Relaxed structures: amorphous Sb26Si18Te56

A learned potential made each cell by melting and quenching, and DFT then relaxed it at 0 K.

A cell of the glass, with its volume free (Sb26Si18Te56), relaxed in r2SCAN+rVV10:
100
Lattice="15.1224 0 0 0 15.1224 0 0 0 15.1224" pbc="T T T"
Te 0.741 1.641 0.03
Si 12.922 5.807 0.026
Sb 13.012 1.452 0.259
Sb 7.281 14.149 0.369
Te 0.225 6.35 0.686
Si 10.808 13.723 0.667
Te 9.479 0.764 0.76
Sb 6.142 3.36 0.886
Te 1.882 10.091 1.069
Te 9.128 11.908 1.288
Sb 3.365 3.896 1.385
Te 12.986 13.984 1.816
Te 9.582 4.603 1.861
Si 12.054 5.198 2.091
Te 5.223 11.394 2.543
Te 6.306 7.151 2.568
Te 13.087 2.937 2.744
Te 2.571 14.785 3.057
Sb 4.26 5.44 3.638
Sb 9.341 7.213 3.579
Te 2.644 7.754 3.6
Sb 11.732 10.746 3.555
Te 12.352 7.13 3.678
Sb 9.831 2.516 3.901
Si 4.493 13.383 3.877
Te 6.505 14.943 3.872
Sb 7.925 11.913 4.276
Te 14.44 10.703 4.415
Te 7.12 3.602 4.496
Sb 5.108 8.871 4.571
Te 10.626 13.229 4.783
Sb 2.767 1.37 5.269
Te 8.536 9.38 5.417
Te 14.283 13.565 5.666
Sb 5.668 1.565 5.941
Te 11.064 4.074 5.906
Te 1.115 5.817 5.949
Sb 8.814 5.728 6.131
Si 4.106 12.706 6.099
Te 13.271 1.146 6.284
Sb 12.392 9.944 6.321
Te 2.711 10.57 6.273
Te 5.337 6.74 6.729
Si 12.19 12.561 6.685
Te 6.443 12.317 7.011
Te 9.118 0.663 7.154
Te 2.986 14.572 7.375
Sb 14.494 4.303 7.609
Si 3.057 6.035 7.576
Si 11.529 0.82 8.049
Te 10.752 6.985 8.145
Sb 6.324 9.612 8.241
Sb 1.119 2.239 8.422
Te 3.558 3.743 8.602
Si 3.701 9.875 8.57
Sb 0.489 11.907 8.681
Si 11.878 13.724 8.723
Te 7.548 4.041 8.942
Te 10.168 9.714 8.899
Te 14.318 9.414 9.007
Si 8.251 1.616 9.353
Te 2.623 7.76 9.408
Te 9.617 12.812 9.633
Te 11.775 2.701 9.74
Te 6.003 0.697 9.925
Te 14.543 5.836 9.939
Te 13.869 13.556 10.227
Sb 2.993 11.737 10.299
Sb 9.379 5.695 10.461
Te 6.483 11.382 10.498
Te 6.894 7.25 10.664
Sb 12.239 10.027 10.876
Sb 0.082 1.951 11.116
Sb 9.902 1.207 11.38
Te 2.528 0.669 11.616
Sb 5.983 2.96 11.773
Te 12.159 7.379 11.86
Si 7 9.439 11.985
Te 3.206 4.976 12.129
Si 9.437 12.457 12.227
Sb 0.4 4.591 12.274
Te 0.911 8.677 12.423
Si 2.912 10.24 12.486
Te 7.486 13.996 12.693
Te 8.674 3.316 12.755
Te 9.216 10.052 13.078
Te 11.545 13.229 13.387
Te 0.053 12.867 13.503
Te 12.436 3.963 13.567
Te 5.076 9.338 13.663
Si 1.639 14.817 13.76
Te 5.324 1.361 14.163
Te 6.323 5.536 14.215
Si 2.116 11.614 14.197
Si 11.818 7.723 14.373
Sb 3.552 6.141 14.66
Te 3.597 13.547 14.809
Si 0.218 8.724 14.883
Te 9.465 7.374 15.003
Te 13.064 9.817 15.088

A cell of the glass, with its volume free (Sb26Si18Te56), relaxed in r2SCAN+rVV10:
100
Lattice="15.1874 0 0 0 15.1874 0 0 0 15.1874" pbc="T T T"
Te 14.585 2.639 0.064
Te 3.758 5.385 0.328
Sb 9.786 6.602 0.381
Te 13.598 9.421 0.47
Te 5.121 9.17 0.749
Te 2.596 12.296 0.698
Te 6.909 3.157 0.772
Sb 0.602 5.556 0.985
Te 9.441 9.77 1.498
Te 12.973 5.923 1.794
Sb 4.029 3.014 1.948
Sb 11.804 11.281 1.886
Te 1.319 8.303 1.957
Te 9.707 0.088 2.179
Sb 3.995 7.215 2.444
Te 5.464 14.971 2.4
Te 13.64 14.071 2.511
Sb 15.114 1.576 2.744
Te 1.439 4.162 3.287
Te 9.294 4.849 3.369
Sb 7.905 13.308 3.391
Sb 7.745 2.373 3.511
Si 11.769 0.083 3.689
Sb 7.364 6.837 3.758
Te 12.686 2.434 3.956
Te 5.644 4.051 4.647
Sb 9.658 8.497 4.554
Sb 13.067 9.973 4.623
Sb 0.533 8.663 4.713
Te 10.214 11.952 4.746
Te 5.662 10.727 4.824
Te 3.291 0.722 4.936
Te 1.301 12.499 4.986
Te 14.336 6.256 5.231
Si 11.121 14.102 5.597
Te 7.164 14.703 5.787
Sb 0.774 15.115 5.915
Si 7.607 9.47 5.958
Sb 3.265 3.273 6.126
Si 14.324 11.739 6.107
Te 9.946 2.512 6.152
Te 6.576 7.192 6.527
Si 9.441 0.113 6.739
Te 10.443 6.758 6.786
Te 2.775 6.545 7.094
Te 0.177 3.078 7.156
Sb 12.782 8.206 7.226
Te 13.016 13.654 7.191
Si 0.432 5.635 7.368
Sb 5.298 11.658 7.528
Te 8.047 11.085 7.887
Te 8.128 3.58 8.053
Te 0.246 10.659 8.149
Te 1.225 14.787 8.719
Te 4.043 2.616 8.776
Si 1.59 2.063 9.047
Te 11.403 9.991 9.03
Sb 5.188 9.137 9.094
Te 9.571 14.909 9.218
Te 12.118 3.623 9.268
Te 14.365 6.398 9.341
Sb 2.657 7.835 9.612
Sb 6.689 5.734 10.01
Si 13.613 10.673 9.962
Sb 8.569 7.965 10.076
Sb 9.68 2.403 10.205
Te 13.33 13.02 10.802
Te 5.759 14.071 11.086
Te 0.835 2.937 11.288
Te 4.145 6.095 11.277
Te 10.652 6.366 11.255
Si 13.46 3.15 11.4
Te 9.177 11.794 11.445
Te 14.549 9.049 11.696
Te 1.95 12.306 11.652
Sb 5.347 9.973 11.936
Te 12.1 1.228 12.233
Sb 7.931 4.464 12.295
Si 4.357 12.375 12.26
Te 5.558 2.845 12.364
Sb 8.256 9.241 12.721
Si 7.63 13.298 12.687
Te 13.641 5.284 12.892
Si 13.626 12.573 13.246
Te 11.05 8.14 13.376
Te 8.719 0.281 13.453
Sb 3.375 8.78 13.697
Si 14.7 10.557 13.733
Si 1.831 10.968 13.859
Te 7.285 6.595 14.14
Te 15.034 14.434 14.14
Si 6.534 1.376 14.162
Te 11.371 12.786 14.389
Si 4.561 13.021 14.501
Te 10.312 3.731 14.856
Te 6.9 12.088 14.859
Te 2.849 1.473 14.982
Sb 12.574 0.211 15.077
Si 12.685 4.367 15.061
Si 4.899 0.033 15.158

A cell of the glass, with its volume free (Sb26Si18Te56), relaxed in r2SCAN+rVV10:
100
Lattice="15.2498 0 0 0 15.2498 0 0 0 15.2498" pbc="T T T"
Te 14.825 12.307 0.133
Te 3.128 4.403 0.196
Si 12.637 13.593 0.209
Te 7.337 3.74 0.321
Te 13.834 5.793 0.408
Sb 0.361 8.047 0.78
Te 10.76 12.005 0.934
Sb 3.183 0.622 1.184
Si 1.594 2.678 1.211
Te 5.228 7.335 1.548
Te 2.734 10.625 1.516
Te 10.184 5.556 1.626
Te 6.378 14.367 1.7
Sb 12.806 2.438 1.771
Sb 9.325 14.429 1.786
Sb 7.842 8.398 2.148
Si 12.442 6.504 2.356
Te 12.915 9.018 2.403
Te 12.54 14.936 2.396
Te 1.377 14.247 2.64
Si 4.369 9.301 2.926
Te 1.18 3.901 3.351
Te 6.484 10.612 3.358
Sb 8.972 1.667 3.568
Si 9.264 5.295 3.966
Si 5.8 14.878 4.115
Te 4.282 1.706 4.158
Te 7.295 3.806 4.335
Te 0.936 7.466 4.387
Si 14.261 9.128 4.588
Te 14.963 11.53 4.66
Sb 15.062 1.866 4.788
Te 13.05 5.687 4.752
Te 8.251 7.429 4.765
Si 3.209 8.519 4.825
Sb 2.138 0.15 5.167
Te 10.633 9.994 5.171
Te 4.606 12.921 5.225
Si 7.751 0.135 5.291
Te 11.168 1.974 5.32
Si 10.904 4.484 5.419
Te 4.372 6.347 5.374
Sb 12.316 12.282 5.532
Te 8.924 13.177 5.543
Sb 12.604 8.487 6.566
Sb 2.808 10.246 6.755
Te 14.965 3.575 7.094
Te 13.725 14.788 7.106
Sb 6.66 12.517 7.301
Te 7.423 1.506 7.389
Te 6.926 9.658 7.404
Te 9.967 5.096 7.621
Sb 0.974 13.564 7.658
Si 4.171 6.798 7.844
Sb 0.621 8.776 7.802
Si 4.629 9.069 8.179
Te 12.578 11.067 8.15
Te 6.136 5.361 8.521
Te 1.893 6.471 8.922
Te 2.047 0.635 9.07
Si 15.229 2.076 9.109
Sb 12.299 6.008 9.098
Te 8.169 14.813 9.258
Sb 15.159 11.304 9.399
Te 4.156 12.909 9.364
Si 13.556 0.498 9.482
Te 11.386 1.74 9.646
Te 10.144 7.55 10.074
Sb 5.624 0.06 10.335
Te 4.033 9.041 10.644
Te 8.152 11.259 10.769
Si 5.926 4.814 10.979
Te 15.104 3.569 11.145
Te 14.122 13.93 11.112
Te 3.643 3.744 11.2
Sb 12.286 3.961 11.173
Te 7.79 3.135 11.271
Si 4.347 11.415 11.376
Te 12.043 10.928 11.748
Te 13.672 7.19 11.847
Si 11.487 8.456 12.001
Sb 0.583 9.378 12.137
Si 6.376 11.916 12.376
Te 6.528 6.69 12.556
Te 9.942 14.317 12.62
Te 6.056 14.371 12.937
Te 2.523 11.691 13.104
Sb 12.489 0.001 13.324
Sb 9.641 11.194 13.305
Sb 8.609 4.955 13.412
Te 2.293 0.618 13.643
Te 1.888 7.334 13.63
Sb 4.394 2.573 13.669
Te 10.123 8.304 14.104
Sb 13.973 9.796 14.327
Sb 4.032 9.511 14.524
Sb 8.72 0.906 14.686
Te 11.143 2.447 14.67
Te 6.669 11.054 14.716
Te 14.829 1.93 15.083

A cell of the glass, with its volume free (Sb26Si18Te56), relaxed in r2SCAN+rVV10:
100
Lattice="15.1826 0 0 0 15.1826 0 0 0 15.1826" pbc="T T T"
Te 8.369 9.223 0.05
Te 14.233 10.341 0.217
Sb 1.901 13.564 0.18
Sb 10.445 2.758 0.646
Te 9.55 5.519 0.655
Te 5.829 12.926 0.667
Sb 13.553 7.696 0.848
Te 2.004 5.055 0.859
Te 8.201 0.983 1.238
Te 14.488 13.845 1.28
Te 4.601 8.396 1.441
Sb 3.49 0.117 1.824
Te 2.731 11.381 1.778
Si 7.029 8.362 2.087
Te 10.667 12.369 2.232
Si 0.475 10.362 2.268
Te 1.066 1.57 2.458
Te 11.446 8.557 2.527
Te 12.96 4.825 2.669
Sb 7.119 5.811 2.754
Si 10.824 6.139 2.761
Te 12.221 1.086 3.025
Te 1.049 8.008 2.976
Sb 2.374 3.922 3.434
Te 4.971 2.794 3.529
Si 8.59 0.205 3.656
Si 10.686 14.366 3.727
Sb -0.001 14.263 3.988
Te 7.36 9.894 4.121
Te 14.275 11.316 4.236
Te 6.739 13.782 4.346
Sb 2.709 13.339 4.471
Te 9.219 5.803 4.661
Te 5.25 6.429 4.915
Sb 12.03 3.199 5.104
Sb 14.256 6.543 5.329
Sb 2.58 8.931 5.276
Sb 14.899 3.705 5.443
Te 8.387 1.924 5.496
Si 4.46 1.716 5.767
Te 11.537 13.562 5.947
Si 6.415 0.445 6.038
Si 6.497 8.339 5.959
Sb 10.522 10.897 6.064
Sb 1.195 11.403 6.098
Te 2.405 0.387 6.324
Te 12.049 5.893 7.043
Te 1.267 7.271 7.109
Te 4.373 3.466 7.605
Te 4.993 9.636 7.597
Te 11.761 1.697 7.657
Te 8.137 7.426 7.707
Te 12.72 10.083 7.667
Te 8.534 11.614 7.902
Te 0.114 3.616 8.221
Si 12.782 3.868 8.419
Te 6.152 14.821 8.396
Te 8.165 3.283 8.938
Si 5.95 2.086 9.027
Te 14.009 14.595 9.215
Si 6.42 8.341 9.351
Sb 11.267 8.555 9.581
Te 0.993 10.996 9.783
Sb 9.235 0.847 9.928
Te 11.672 13.221 9.993
Te 4.825 6.575 10.203
Te 11.613 4.659 10.463
Te 15 6.976 10.504
Sb 9.551 10.792 10.45
Si 0.441 13.339 10.673
Te 2.238 15.148 10.735
Sb 3.273 9.898 11.096
Sb 0.29 2 11.284
Si 7.591 9.169 11.277
Te 5.2 1.964 11.427
Sb 11.357 2.048 11.545
Sb 6.774 5.079 11.636
Te 8.882 7.044 11.629
Sb 13.374 9.063 11.581
Te 7.571 13.043 11.977
Te 2.168 4.109 12.162
Sb 7.607 0.756 12.446
Te 3.709 12.352 12.353
Si 12.114 13.117 12.5
Te 14.592 13.112 12.963
Te 9.414 3.335 13.153
Sb 15.13 5.977 13.155
Si 6.551 9.639 13.427
Te 12.229 7.234 13.491
Te 2.502 8.505 13.456
Te 10.981 11.125 13.557
Si 5.892 11.936 13.557
Te 13.438 3.777 13.886
Te 11.158 14.992 13.919
Si 4.916 8.061 14.145
Sb 15.126 1.57 14.16
Te 5.667 5.647 14.216
Si 2.105 3.029 14.507
Te 4.209 1.676 14.739
Sb 9.251 13.114 15.002

A cell of the glass, with its volume free (Sb26Si18Te56), relaxed in r2SCAN+rVV10:
100
Lattice="15.1752 0 0 0 15.1752 0 0 0 15.1752" pbc="T T T"
Te 14.049 3.406 0.066
Sb 11.504 4.744 0.171
Te 14.239 11.347 0.404
Si 4.169 4.713 0.473
Te 3.372 9.588 1.037
Te 9.219 7.926 1.097
Te 12.059 14.922 1.093
Te 14.126 7.319 1.357
Te 2.355 3.248 1.455
Te 0.786 15.108 1.608
Si 13.908 1.484 1.695
Si 7.903 9.997 1.709
Si 14.047 13.347 1.834
Te 9.582 11.904 1.897
Te 7.948 0.212 2.059
Te 5.587 6.169 2.088
Sb 7.378 2.987 2.714
Sb 12.437 9.007 2.835
Te 10.797 4.649 2.914
Si 4.619 8.428 2.879
Sb 1.158 9.741 2.956
Sb 14.371 5.159 3.188
Sb 2.079 5.533 3.233
Te 5.104 12.202 3.156
Sb 10.73 1.072 3.396
Si 6.337 9.965 3.476
Sb 10.226 7.287 3.727
Te 4.821 2.293 3.761
Te 13.454 1.919 4.111
Sb 1.585 12.385 4.207
Si 8.999 12.631 4.257
Te 13.94 12.756 4.27
Sb 6.857 14.103 4.36
Te 2.913 8.321 4.765
Te 13.97 8.977 5.259
Te 10.701 14.193 5.284
Te 8.265 3.245 5.496
Si 14.188 6.434 5.477
Si 2.396 4.399 5.621
Te 7.411 7.092 5.565
Si 7.175 9.523 5.612
Te 1.53 1.999 5.865
Sb 3.614 15.116 5.887
Si 5.832 2.872 5.999
Te 9.33 10.83 5.988
Te 11.918 6.095 6.611
Te 1.475 11.382 6.809
Te 4.542 4.907 6.851
Te 11.728 3.346 6.972
Te 0.809 5.756 7.138
Te 13.904 0.201 7.303
Te 5.552 9.675 7.524
Te 5.477 0.988 7.688
Sb 2.733 13.501 8.17
Te 12.868 11.766 8.357
Sb 5.437 12.306 8.635
Sb 14.636 2.567 8.713
Te 10.433 8.721 8.79
Te 7.748 5.522 9.177
Si 13.552 13.983 9.357
Sb 10.552 3.999 9.643
Te 8.827 12.673 9.614
Te 14.882 9.072 9.664
Sb 1.739 1.066 9.84
Te 3.131 7.099 10.055
Sb 11.382 15.097 10.21
Te 8.628 2.016 10.374
Sb 11.009 10.983 10.396
Sb 12.586 7.237 10.69
Sb 8.435 7.822 10.799
Si 0.202 14.379 10.784
Te 12.812 2.32 10.993
Te 4.793 3.569 10.995
Te 4.929 10.823 11.003
Si 7.289 4.005 11.217
Te 1.796 12.476 11.209
Si 0.97 7.542 11.271
Te 5.101 15.085 11.494
Te 14.765 5.472 11.691
Si 4.24 5.855 11.949
Si 8.131 12.581 12.024
Sb 14.444 10.644 12.112
Te 10.242 6.083 12.232
Si 5.842 12.807 12.259
Te 1.581 2.107 12.614
Te 11.604 13.716 12.639
Te 6.204 7.031 12.953
Te 12.323 8.875 12.951
Te 8.874 10.413 13.145
Sb 14.755 0.057 13.193
Te 1.25 9.015 13.309
Te 9.076 14.395 13.521
Sb 3.537 0.392 13.829
Sb 7.922 4.669 13.767
Te 2.626 5.709 13.886
Sb 1.647 13.34 14
Te 9.971 2.529 14.553
Sb 6.396 10.13 14.7
Te 5.681 12.855 14.773
Te 5.835 2.986 14.871

A cell of the glass, with its volume free (Sb26Si18Te56), relaxed in r2SCAN+rVV10:
100
Lattice="15.2749 0 0 0 15.2749 0 0 0 15.2749" pbc="T T T"
Te 8.746 2.892 0.11
Si 12.291 1.056 0.404
Sb 2.907 5.452 0.494
Te 12.578 10.22 0.982
Te 5.032 11.267 1.089
Te 14.596 1.704 1.26
Te 11.921 4.824 1.57
Te 8.617 9.192 1.625
Te 2.428 14.442 1.595
Te 6.391 0.134 1.728
Sb 9.099 4.946 2.042
Sb 4.209 1.903 2.116
Te 10.882 15.175 2.15
Te 5.873 4.319 2.196
Sb 7.299 11.654 2.637
Te 14.78 7.729 2.757
Te 3.764 7.99 2.793
Te 1.739 4.464 2.857
Te 15.062 11.596 3.462
Si 14.118 1.638 3.738
Si 1.686 6.857 3.702
Te 11.021 11.671 4.137
Si 12.538 15.174 4.053
Te 9.141 3.21 4.344
Si 6.705 3.796 4.532
Te 10.85 7.441 4.533
Si 14.26 9.405 4.576
Si 13.211 12.94 4.603
Te 1.014 0.94 4.724
Te 13.436 3.903 4.685
Sb 3.351 10.035 4.69
Si 11.958 9.545 5.22
Sb 6.184 10.646 5.183
Te 5.225 1.984 5.439
Te 6.386 6.146 5.48
Te 4.987 13.182 5.578
Sb 7.449 14.578 5.806
Te 11.034 0.467 5.983
Si 1.662 7.003 6.066
Te 1.41 12.881 6.357
Sb 11.014 5.559 6.84
Sb 3.91 8.125 6.834
Te 15.046 8.491 6.816
Si 14.671 3.678 6.89
Te 8.791 12.297 6.945
Te 1.762 4.671 7.022
Sb 13.948 12.569 7.084
Sb 0.086 1.182 7.408
Te 11.78 9.911 7.754
Si 7.07 6.022 7.928
Sb 12.865 15.112 8.004
Sb 5.629 2.339 8.376
Te 7.543 0.24 8.45
Te 8.62 4.133 8.514
Te 13.249 4.922 8.562
Te 8.074 8.202 8.652
Te 3.072 1.082 8.755
Sb 2.7 13.368 8.785
Sb 10.819 7.561 8.942
Te 3.502 10.014 8.976
Te 4.911 5.776 9.254
Sb 7.241 11.534 9.252
Te 10.563 1.139 10.194
Sb 5.669 13.794 10.306
Te 0.405 12.792 10.372
Te 9.672 12.03 10.627
Te 14.616 1.402 10.679
Te 0.249 7.706 10.694
Si 2.217 9.249 11.029
Te 2.258 4.097 11.16
Sb 8.803 5.374 11.226
Te 6.235 2.249 11.483
Sb 5.975 5.082 11.782
Si 12.429 1.375 11.869
Si 1.84 11.408 11.899
Te 12.676 10.705 12.085
Sb 9.036 2.611 12.173
Si 1.58 6.263 12.313
Te 4.208 12.09 12.263
Te 2.716 0.032 12.603
Te 7.164 9.897 12.575
Sb 10.457 8.846 12.679
Te 7.149 14.342 12.692
Te 3.502 7.895 12.765
Si 8.36 12.134 12.776
Sb 0.98 2.317 12.948
Te 12.158 3.686 12.88
Te 12.408 7.018 13.53
Te 12.321 14.837 13.644
Sb 14.075 9.219 13.997
Te 8.637 6.608 14.262
Te 1.134 11.525 14.334
Te 0.383 5.667 14.45
Sb 0.859 14.373 14.5
Te 3.651 2.921 14.729
Te 9.58 12.5 14.914
Sb 6.618 8.484 14.968
Si 10.37 10.099 15.077
Si 11.264 3.092 15.185
Sb 4.739 13.907 15.248
